Relaxed crystal structures

Nd3Mn4Sn4 (Immm), relaxed in r2SCAN:
{"group": "Immm", "cell": {"a": 4.613, "b": 7.516, "c": 15.085}, "sites": [["Nd", "2a", 0, 0, 0], ["Nd", "4j", 0.5, 0, 0.3744], ["Mn", "8l", 0, 0.3132, 0.3262], ["Sn", "4h", 0, 0.1965, 0.5], ["Sn", "4i", 0, 0, 0.2178]]}

MnIrSn (F-43m), relaxed in r2SCAN:
{"group": "F-43m", "cell": {"a": 6.136}, "sites": [["Mn", "4a", 0, 0, 0], ["Sn", "4b", 0.5, 0.5, 0.5], ["Ir", "4c", 0.25, 0.25, 0.25]]}

MnRuOsSn (F-43m), relaxed in r2SCAN:
{"group": "F-43m", "cell": {"a": 6.218}, "sites": [["Mn", "4a", 0, 0, 0], ["Sn", "4b", 0.5, 0.5, 0.5], ["Ru", "4c", 0.25, 0.25, 0.25], ["Os", "4d", 0.75, 0.75, 0.75]]}

MnRuIrSn (F-43m), relaxed in r2SCAN:
{"group": "F-43m", "cell": {"a": 6.248}, "sites": [["Mn", "4a", 0, 0, 0], ["Sn", "4b", 0.5, 0.5, 0.5], ["Ru", "4c", 0.25, 0.25, 0.25], ["Ir", "4d", 0.75, 0.75, 0.75]]}

Mn2Ru3Sn (P-3m1), relaxed in r2SCAN:
{"group": "P-3m1", "cell": {"a": 4.333, "c": 5.347}, "sites": [["Sn", "1a", 0, 0, 0], ["Mn", "2d", "1/3", "2/3", 0.3401], ["Ru", "1b", 0, 0, 0.5], ["Ru", "2d", "1/3", "2/3", 0.8232]]}

Mn3Ru6Sn2Sb (P-3m1), relaxed in r2SCAN:
{"group": "P-3m1", "cell": {"a": 4.391, "c": 10.746}, "sites": [["Sb", "1a", 0, 0, 0], ["Sn", "2d", "1/3", "2/3", 0.333], ["Mn", "1b", 0, 0, 0.5], ["Mn", "2d", "1/3", "2/3", 0.8304], ["Ru", "2c", 0, 0, 0.2483], ["Ru", "2d", "1/3", "2/3", 0.5847], ["Ru", "2d", "1/3", "2/3", 0.0793]]}

MnRuIrSn (P42/mmc), relaxed in r2SCAN:
{"group": "P4_2/mmc", "cell": {"a": 4.407, "c": 6.264}, "sites": [["Mn", "2c", 0, 0.5, 0], ["Sn", "2d", 0, 0.5, 0.5], ["Ru", "2e", 0, 0, 0.25], ["Ir", "2f", 0.5, 0.5, 0.25]]}

Mn3Ru5OsSn3 (P3m1), relaxed in r2SCAN:
{"group": "P3m1", "cell": {"a": 4.392, "c": 10.752}, "sites": [["Sn", "1a", 0, 0, 0], ["Sn", "1b", "1/3", "2/3", 0.3375], ["Sn", "1c", "2/3", "1/3", 0.6684], ["Mn", "1a", 0, 0, 0.5013], ["Mn", "1b", "1/3", "2/3", 0.8355], ["Mn", "1c", "2/3", "1/3", 0.1684], ["Os", "1a", 0, 0, 0.2511], ["Ru", "1a", 0, 0, 0.7504], ["Ru", "1b", "1/3", "2/3", 0.5866], ["Ru", "1b", "1/3", "2/3", 0.0868], ["Ru", "1c", "2/3", "1/3", 0.4169], ["Ru", "1c", "2/3", "1/3", 0.92]]}

Ru2MnSn (Cmcm), relaxed in r2SCAN:
{"group": "Cmcm", "cell": {"a": 6.181, "b": 8.864, "c": 4.384}, "sites": [["Sn", "4c", 0, 0.3602, 0.25], ["Mn", "4c", 0, 0.8749, 0.25], ["Ru", "8g", 0.247, 0.1143, 0.25]]}

Ru2MnSn (I4/mmm), relaxed in r2SCAN:
{"group": "I4/mmm", "cell": {"a": 4.375, "c": 12.505}, "sites": [["Mn", "4e", 0, 0, 0.1226], ["Sn", "4e", 0, 0, 0.372], ["Ru", "4c", 0, 0.5, 0], ["Ru", "4d", 0, 0.5, 0.25]]}
